Relaxed structures: Pnna BiNbO4(010) on I4/mcm Ba3SiO5(110)

2 cells of BiNbO4(010) on 1 of Ba3SiO5(110), with [10-1] along [1-11]; the film is strained by +3.0% and −1.1% in the plane and −0.9% along its normal. The learned potential PET-MAD placed the film on the substrate, for up to three pairs of terminations. DFT then relaxed up to 6 Å on each side of the interface, with the rest of the substrate held and the rest of the film rigid, and the same atoms of each slab alone.

The interface (24 Ba, 16 Bi, 16 Nb, 104 O and 8 Si atoms), relaxed in r2SCAN+rVV10:
168
Lattice="7.6082 0 0 -0.6962 7.5763 0 0 0 57.6" pbc="T T F"
O -0.023 0.604 7.272
Ba 5.591 1.743 7.45
Ba 1.767 1.782 7.879
O 3.814 7.181 8.421
O 6.285 4.064 8.466
Ba 6.555 6.837 9.536
O 1.196 3.895 9.594
Si 7.189 3.6 9.742
Si 3.809 0.111 9.794
O 3.932 1.762 9.846
Ba 3.792 4.44 9.791
O 1.499 7.402 9.844
O 7.095 1.96 9.895
O 3.868 6.948 11.043
O 6.564 4.377 11.051
Ba 1.687 1.885 11.64
Ba 5.557 1.844 12.272
O 3.416 3.888 12.254
O 6.917 7.499 12.34
Ba 1.328 5.705 12.36
Ba 5.184 5.682 13.03
O 3.077 0.663 13.58
O 0.379 3.125 13.58
Si 3.804 0 14.894
O 5.416 0.307 14.894
Ba 0.471 0.517 14.894
Ba 2.984 3.271 14.894
O 5.648 3.481 14.894
Si -0.348 3.788 14.894
O -0.19 5.422 14.894
O 2.949 5.943 14.894
O 3.077 0.663 16.207
O 0.379 3.125 16.207
Ba 5.184 5.682 16.758
O 0 0 17.458
Ba 5.532 1.894 17.458
O 3.456 3.788 17.458
Ba 1.38 5.682 17.458
Ba 1.728 1.894 18.157
O 6.533 4.451 18.708
O 3.835 6.913 18.708
Si 3.804 0 20.022
O 3.963 1.633 20.022
O 7.101 2.155 20.022
Si -0.348 3.788 20.022
O 1.264 4.096 20.022
Ba 3.927 4.305 20.022
Ba 6.44 7.059 20.022
O 1.496 7.269 20.022
O 6.533 4.451 21.335
O 3.835 6.913 21.335
Ba 1.728 1.894 21.886
O 3.456 3.809 22.522
Ba 1.392 5.678 22.5
Ba 5.521 1.901 22.592
O -0.657 7.548 22.658
Ba 5.169 5.637 23.408
O 3.212 0.89 23.818
O 0.282 3.084 23.84
O 2.807 6.037 24.769
Ba 2.896 3.332 24.997
Si 3.776 0.029 25.111
Ba 0.44 0.357 25.106
O 5.586 3.347 25.215
Si 7.188 3.651 25.22
O 5.398 0.227 25.326
O -0.19 5.261 25.373
O 2.934 0.595 26.412
O 0.346 2.771 26.415
O 3.101 4.355 27.26
Ba 5.445 1.8 27.814
Bi 4.611 5.584 27.8
Ba 1.018 5.758 27.829
Bi 1.7 2.283 28.319
O 0.742 0.418 28.795
O 3.266 6.775 28.915
O -0.165 3.123 28.989
O 4.873 4.101 29.225
O 3.739 1.774 30.03
O 2.029 3.935 30.049
O 6.038 0.202 30.173
O -0.35 5.615 30.167
Nb 3.991 0.029 30.713
Nb 0.193 0.092 30.7
Nb -0.205 3.855 30.766
Nb 3.748 3.879 30.793
O 1.532 7.288 31.233
O 0.467 1.863 31.296
O 3.818 5.633 31.403
O 5.746 3.478 31.552
O 4.715 0.449 32.514
O 3.353 3.021 32.526
O 0.708 4.254 32.482
O 6.785 6.882 32.528
Bi 5.181 2.236 33.653
Bi 1.607 2.457 33.652
Bi 1.028 6.024 33.653
Bi 5.063 6.245 33.652
O 6.107 0.444 34.804
O 3.453 1.704 34.807
O 1.955 4.232 34.804
O 6.909 5.492 34.807
O 1.118 0.965 35.874
O 6.643 2.837 35.858
O 4.574 4.753 35.874
O 2.491 6.625 35.858
Nb 3.199 0.762 36.543
Nb 7.003 0.763 36.543
Nb 2.851 4.551 36.543
Nb 6.654 4.55 36.543
O 4.92 0.959 37.213
O 2.85 2.841 37.233
O 0.768 4.747 37.213
O 6.306 6.63 37.233
O 2.308 0.446 38.285
O 7.254 1.703 38.281
O 5.764 4.234 38.285
O 3.102 5.491 38.281
Bi 1.375 2.235 39.436
Bi 5.408 2.455 39.434
Bi 4.831 6.024 39.436
Bi 1.256 6.243 39.434
O 1.023 0.459 40.586
O 7.136 2.991 40.586
O 4.479 4.247 40.586
O 2.983 6.779 40.586
O 3.94 1.854 41.644
O 1.863 3.734 41.648
O -0.212 5.642 41.644
O 5.319 7.522 41.648
Nb 0.127 0.139 42.323
Nb 3.93 0.139 42.327
Nb -0.222 3.927 42.327
Nb 3.583 3.927 42.323
O 0.137 1.853 43.003
O 5.668 3.732 43.001
O 3.593 5.641 43.003
O 1.516 7.52 43.001
O 4.824 0.459 44.067
O 3.334 2.995 44.067
O 0.672 4.247 44.067
O 6.79 6.783 44.067
Bi 5.181 2.236 45.217
Bi 1.607 2.457 45.217
Bi 1.028 6.024 45.217
Bi 5.063 6.245 45.217
O 3.435 1.672 46.319
O 6.891 5.46 46.319
O 6.137 0.426 46.413
O 1.985 4.214 46.413
O 6.55 2.845 47.403
O 2.397 6.634 47.403
O 1.117 1.183 47.468
O 4.572 4.971 47.468
Nb 3.012 0.762 48.064
Nb 6.468 4.55 48.064
Nb 6.993 0.81 48.198
Nb 2.84 4.598 48.198
O 4.859 0.938 48.7
O 0.707 4.726 48.7
O 3.16 2.876 48.832
O 6.616 6.664 48.832
O 2.279 0.365 49.787
O 5.735 4.153 49.787
O 6.963 1.641 49.893
O 2.811 5.429 49.893
Bi 4.981 2.308 50.358
Bi 0.829 6.096 50.358

The strained slab of Pnna BiNbO4(010) alone (16 Bi, 16 Nb and 64 O atoms), relaxed in r2SCAN+rVV10:
96
Lattice="7.6082 0 0 -0.6962 7.5763 0 0 0 35.84" pbc="T T F"
Bi 1.82 2.364 7.019
Bi 5.276 6.152 7.019
O -0.175 3.042 7.46
O 3.281 6.83 7.46
O 1.035 0.517 7.554
O 4.491 4.305 7.554
O 3.584 1.814 8.505
O 7.04 5.602 8.505
O 1.907 3.76 8.661
O 5.363 7.548 8.661
Nb 3.941 0.08 9.151
Nb -0.212 3.868 9.151
Nb 0.315 0.131 9.291
Nb 3.771 3.919 9.291
O 0.224 1.848 9.921
O 5.654 3.508 9.887
O 3.68 5.636 9.921
O 1.502 7.296 9.887
O 4.787 0.48 10.929
O 0.635 4.268 10.929
O 3.336 3.02 11.033
O 6.792 6.809 11.033
Bi 5.168 2.231 12.136
Bi 1.594 2.451 12.136
Bi 1.016 6.019 12.136
Bi 5.05 6.239 12.136
O 6.095 0.439 13.287
O 3.44 1.698 13.29
O 1.942 4.227 13.287
O 6.896 5.486 13.29
O 6.631 2.831 14.341
O 2.479 6.62 14.341
O 1.106 0.959 14.357
O 4.562 4.747 14.357
Nb 3.186 0.756 15.027
Nb 6.991 0.758 15.027
Nb 2.839 4.546 15.027
Nb 6.642 4.545 15.027
O 4.908 0.953 15.697
O 2.838 2.836 15.716
O 0.756 4.741 15.697
O 6.294 6.624 15.716
O 2.296 0.44 16.768
O 7.241 1.697 16.764
O 5.752 4.228 16.768
O 3.089 5.485 16.764
Bi 1.363 2.229 17.92
Bi 5.396 2.45 17.917
Bi 4.819 6.018 17.92
Bi 1.244 6.238 17.917
O 1.01 0.453 19.069
O 7.123 2.985 19.069
O 4.466 4.241 19.069
O 2.971 6.773 19.069
O 3.927 1.848 20.128
O 1.851 3.728 20.131
O -0.225 5.637 20.128
O 5.307 7.516 20.131
Nb 0.114 0.133 20.806
Nb 3.918 0.133 20.81
Nb -0.234 3.921 20.81
Nb 3.57 3.922 20.806
O 0.124 1.847 21.486
O 5.656 3.726 21.484
O 3.58 5.636 21.486
O 1.503 7.514 21.484
O 4.811 0.453 22.55
O 3.322 2.989 22.55
O 0.659 4.242 22.55
O 6.778 6.777 22.55
Bi 5.168 2.231 23.701
Bi 1.594 2.451 23.7
Bi 1.016 6.019 23.701
Bi 5.05 6.239 23.7
O 3.423 1.666 24.802
O 6.879 5.454 24.802
O 6.124 0.42 24.897
O 1.972 4.208 24.897
O 6.537 2.84 25.886
O 2.385 6.628 25.886
O 1.104 1.177 25.951
O 4.56 4.965 25.951
Nb 2.999 0.756 26.547
Nb 6.455 4.544 26.547
Nb 6.98 0.805 26.682
Nb 2.828 4.593 26.682
O 4.847 0.932 27.184
O 0.695 4.72 27.184
O 3.148 2.87 27.315
O 6.604 6.659 27.315
O 2.266 0.359 28.271
O 5.722 4.147 28.271
O 6.95 1.636 28.376
O 2.798 5.424 28.376
Bi 4.969 2.302 28.842
Bi 0.816 6.09 28.842

The interface (24 Ba, 16 Bi, 16 Nb, 104 O and 8 Si atoms), relaxed in r2SCAN+rVV10:
168
Lattice="7.6082 0 0 -0.6962 7.5763 0 0 0 56" pbc="T T F"
O 0.164 0.167 6.734
O 3.296 3.608 6.734
Ba 5.532 1.893 6.893
Ba 1.382 5.68 6.894
Ba 1.726 1.891 7.425
O 6.818 4.181 7.727
O 3.543 7.176 7.727
Ba 3.96 4.34 9.117
Ba 6.409 7.023 9.118
Si 3.744 0.053 9.215
Si -0.29 3.731 9.216
O 3.945 1.676 9.33
O 7.125 2.106 9.329
O 1.308 4.08 9.327
O 1.449 7.285 9.33
O 6.48 4.493 10.388
O 3.884 6.863 10.386
Ba 1.728 1.894 11.109
O 0 0 11.772
Ba 5.532 1.894 11.772
O 3.456 3.788 11.772
Ba 1.38 5.682 11.772
Ba 5.184 5.682 12.471
O 3.077 0.663 13.022
O 0.379 3.125 13.022
Si 3.804 0 14.336
O 5.416 0.307 14.336
Ba 0.471 0.517 14.336
Ba 2.984 3.271 14.336
O 5.648 3.481 14.336
Si -0.348 3.788 14.336
O -0.19 5.422 14.336
O 2.949 5.943 14.336
O 3.077 0.663 15.649
O 0.379 3.125 15.649
Ba 5.184 5.682 16.2
O 0 0 16.899
Ba 5.532 1.894 16.899
O 3.456 3.788 16.899
Ba 1.38 5.682 16.899
Ba 1.728 1.894 17.599
O 6.533 4.451 18.15
O 3.835 6.913 18.15
Si 3.804 0 19.463
O 3.963 1.633 19.463
O 7.101 2.155 19.463
Si -0.348 3.788 19.463
O 1.264 4.096 19.463
Ba 3.927 4.305 19.463
Ba 6.44 7.059 19.463
O 1.496 7.269 19.463
O 6.533 4.451 20.777
O 3.835 6.913 20.777
Ba 1.709 1.865 21.399
Ba 5.598 1.933 21.982
O 3.406 3.798 22.033
Ba 1.41 5.742 21.986
O -0.669 7.57 22.111
Ba 5.231 5.743 22.793
O 3.523 0.662 23.204
O 0.329 3.474 23.212
Ba 2.878 3.236 24.442
O 5.535 3.271 24.435
Si 7.097 3.697 24.589
O 2.776 5.934 24.592
Si 3.127 7.531 24.634
O 7.052 5.264 25.105
O 5.378 0.025 25.204
Ba 0.503 0.234 25.648
O 3.003 0.861 25.737
O 0.377 2.9 25.742
Ba 4.652 5.246 26.829
Bi 4.687 1.067 27.363
Bi 0.576 4.472 27.366
O 6.705 0.034 27.809
O 5.633 3.014 27.831
O 2.615 3.847 27.762
O 1.351 6.609 27.876
O 3.882 6.81 28.975
O 2.929 1.409 29.068
O 0.457 3.057 29.121
O 6.301 5.206 29.092
Nb 2.542 3.135 29.628
Nb 2.058 6.869 29.584
Nb 6.024 6.983 29.622
Nb 6.219 3.128 29.676
O 6.002 1.339 30.157
O 4.288 3.591 30.225
O 1.932 5.106 30.215
O 0.133 7.397 30.261
O 1.811 2.721 31.418
O 5.231 6.514 31.406
O 3.186 0.094 31.458
O 6.646 3.857 31.473
Bi 4.931 0.714 32.557
Bi 1.357 0.934 32.557
Bi 0.779 4.502 32.557
Bi 4.813 4.722 32.557
O 3.085 1.467 33.711
O 0.431 2.726 33.708
O 6.541 5.255 33.711
O 3.887 6.514 33.708
O 7.503 0.333 34.762
O 5.42 2.206 34.779
O 3.351 4.121 34.762
O 1.268 5.994 34.779
Nb 3.34 2.408 35.448
Nb 7.143 2.407 35.448
Nb 2.991 6.195 35.448
Nb 6.796 6.197 35.448
O 3.688 0.329 36.137
O 1.618 2.212 36.118
O 7.144 4.117 36.137
O 5.074 6 36.118
O 6.892 1.468 37.185
O 4.23 2.725 37.19
O 2.74 5.256 37.185
O 0.078 6.513 37.19
Bi 1.13 0.715 38.338
Bi 5.163 0.935 38.341
Bi 4.586 4.503 38.338
Bi 1.011 4.723 38.341
O 7.011 0.18 39.49
O 5.515 2.712 39.49
O 2.859 3.968 39.49
O 1.363 6.5 39.49
O 2.598 1.316 40.549
O 6.054 5.104 40.549
O 0.523 3.224 40.552
O 3.979 7.013 40.552
Nb 2.608 3.031 41.231
Nb 6.412 3.031 41.227
Nb 2.259 6.819 41.227
Nb 6.064 6.82 41.231
O 6.401 1.317 41.907
O 4.326 3.227 41.905
O 2.249 5.105 41.907
O 0.174 7.015 41.905
O 3.204 0.176 42.972
O 1.714 2.711 42.971
O 6.66 3.964 42.972
O 5.17 6.499 42.971
Bi 4.931 0.714 44.121
Bi 1.357 0.934 44.122
Bi 0.779 4.502 44.121
Bi 4.813 4.722 44.122
O 3.103 1.499 45.223
O 6.559 5.287 45.223
O 0.401 2.745 45.318
O 3.857 6.533 45.318
O -0.011 0.325 46.307
O 3.445 4.113 46.307
O 5.422 1.988 46.372
O 1.27 5.776 46.372
Nb 3.526 2.409 46.968
Nb 6.982 6.197 46.968
Nb 7.154 2.36 47.103
Nb 3.002 6.148 47.103
O 1.679 2.232 47.605
O 5.135 6.021 47.605
O 3.378 0.294 47.736
O 6.834 4.082 47.736
O 4.259 2.806 48.692
O 0.107 6.594 48.692
O 7.183 1.529 48.797
O 3.031 5.317 48.797
Bi 1.557 0.863 49.263
Bi 5.013 4.651 49.263

The interface (24 Ba, 16 Bi, 16 Nb, 104 O and 8 Si atoms), relaxed in r2SCAN+rVV10:
168
Lattice="7.6082 0 0 -0.6962 7.5763 0 0 0 57.6" pbc="T T F"
Ba 1.722 1.895 7.036
O 6.518 4.481 7.453
O 3.862 6.892 7.451
Si 3.742 0.054 8.62
O 3.803 1.718 8.581
O 7.258 2.069 8.576
Si -0.288 3.734 8.625
O 1.365 3.944 8.589
Ba 4.003 4.388 8.589
Ba 6.361 6.976 8.584
O 1.393 7.417 8.575
O 6.668 4.319 10.029
O 3.689 7.037 10.026
Ba 1.728 1.893 10.593
Ba 5.532 1.896 11.212
O 3.5 3.836 11.174
Ba 1.38 5.682 11.209
O 6.867 7.53 11.172
Ba 5.183 5.685 11.925
O 3.077 0.663 12.516
O 0.379 3.125 12.516
Si 3.804 0 13.829
O 5.416 0.307 13.829
Ba 0.471 0.517 13.829
Ba 2.984 3.271 13.829
O 5.648 3.481 13.829
Si -0.348 3.788 13.829
O -0.19 5.422 13.829
O 2.949 5.943 13.829
O 3.077 0.663 15.143
O 0.379 3.125 15.143
Ba 5.184 5.682 15.694
O 0 0 16.393
Ba 5.532 1.894 16.393
O 3.456 3.788 16.393
Ba 1.38 5.682 16.393
Ba 1.728 1.894 17.093
O 6.533 4.451 17.643
O 3.835 6.913 17.643
Si 3.804 0 18.957
O 3.963 1.633 18.957
O 7.101 2.155 18.957
Si -0.348 3.788 18.957
O 1.264 4.096 18.957
Ba 3.927 4.305 18.957
Ba 6.44 7.059 18.957
O 1.496 7.269 18.957
O 6.533 4.451 20.271
O 3.835 6.913 20.271
Ba 1.728 1.894 20.821
O 7.548 0.127 21.531
Ba 5.509 1.867 21.484
O 3.49 3.711 21.544
Ba 1.39 5.672 21.598
Ba 5.186 5.683 22.135
O 2.903 0.544 22.789
O 0.714 3.185 23.087
O 5.295 0.23 23.93
O 5.809 3.536 23.906
O -0.235 5.609 23.861
Si -0.235 3.99 24.145
O 2.926 5.81 24.074
Si 3.003 7.459 24.055
Ba 0.313 0.667 24.187
Ba 3.179 3.055 24.184
O 2.988 0.467 25.406
Ba 5.143 5.598 25.544
O 0.232 3.745 25.706
O 6.808 7.104 26.647
O 3.965 3.717 26.736
Ba 1.524 5.987 26.766
Ba 6.505 3.219 28.094
Bi 2.811 2.827 28.212
Bi 5.952 6.868 28.57
O 0.094 5.736 29.025
O 7.445 1.094 29.102
O 4.492 1.979 29.099
O 3.012 4.68 29.188
O 0.413 3.332 30.344
O 5.633 4.878 30.314
O 2.288 1.239 30.418
O 3.914 7.079 30.423
Nb 3.871 4.984 30.923
Nb 0.171 5.089 30.927
Nb 4.348 1.241 30.964
Nb 0.534 1.296 30.954
O -0.457 7.055 31.399
O 6.089 1.668 31.53
O 3.734 3.241 31.576
O 1.876 5.463 31.575
O 7.012 4.649 32.699
O 3.594 0.855 32.758
O 0.825 2.002 32.769
O 4.266 5.775 32.762
Bi 2.56 2.631 33.855
Bi 6.594 2.852 33.856
Bi 6.016 6.419 33.855
Bi 2.442 6.64 33.856
O 2.212 0.856 35.007
O 0.714 3.384 35.01
O 5.668 4.644 35.007
O 4.17 7.172 35.01
O 7.201 0.335 36.077
O 5.132 2.251 36.061
O 3.049 4.124 36.077
O 0.98 6.039 36.061
Nb 1.316 0.537 36.746
Nb 5.121 0.538 36.746
Nb 0.969 4.326 36.746
Nb 4.772 4.325 36.746
O 3.399 0.341 37.416
O 1.317 2.247 37.436
O 6.855 4.129 37.416
O 4.773 6.035 37.436
O 6.011 0.854 38.488
O 4.521 3.386 38.484
O 1.858 4.643 38.488
O 0.369 7.174 38.484
Bi 6.367 2.633 39.637
Bi 2.792 2.853 39.639
Bi 2.214 6.421 39.637
Bi 6.248 6.641 39.639
O 7.296 0.841 40.789
O 4.64 2.097 40.789
O 3.144 4.629 40.789
O 0.487 5.885 40.789
O 0.227 3.234 41.848
O 3.683 7.022 41.848
O 2.304 1.354 41.851
O 5.76 5.142 41.851
Nb 0.584 1.161 42.526
Nb 4.389 1.161 42.53
Nb 0.236 4.949 42.53
Nb 4.04 4.949 42.526
O 6.107 1.356 43.204
O 4.03 3.235 43.206
O 1.955 5.144 43.204
O -0.122 7.023 43.206
O 3.495 0.841 44.27
O 0.833 2.094 44.27
O 6.951 4.629 44.27
O 4.289 5.882 44.27
Bi 2.56 2.631 45.42
Bi 6.594 2.852 45.421
Bi 6.016 6.419 45.42
Bi 2.442 6.64 45.421
O 0.732 3.416 46.522
O 4.188 7.204 46.522
O 2.182 0.874 46.617
O 5.638 4.662 46.617
O 5.226 2.243 47.606
O 1.073 6.031 47.606
O 7.203 0.117 47.671
O 3.05 3.906 47.671
Nb 5.307 0.538 48.267
Nb 1.155 4.326 48.267
Nb 1.326 0.49 48.401
Nb 4.782 4.278 48.401
O 3.46 0.362 48.904
O 6.916 4.15 48.904
O 1.006 2.212 49.035
O 4.463 6 49.035
O 6.04 0.935 49.991
O 1.888 4.723 49.991
O 4.812 3.447 50.096
O 0.66 7.235 50.096
Bi 6.794 2.78 50.562
Bi 2.642 6.569 50.562
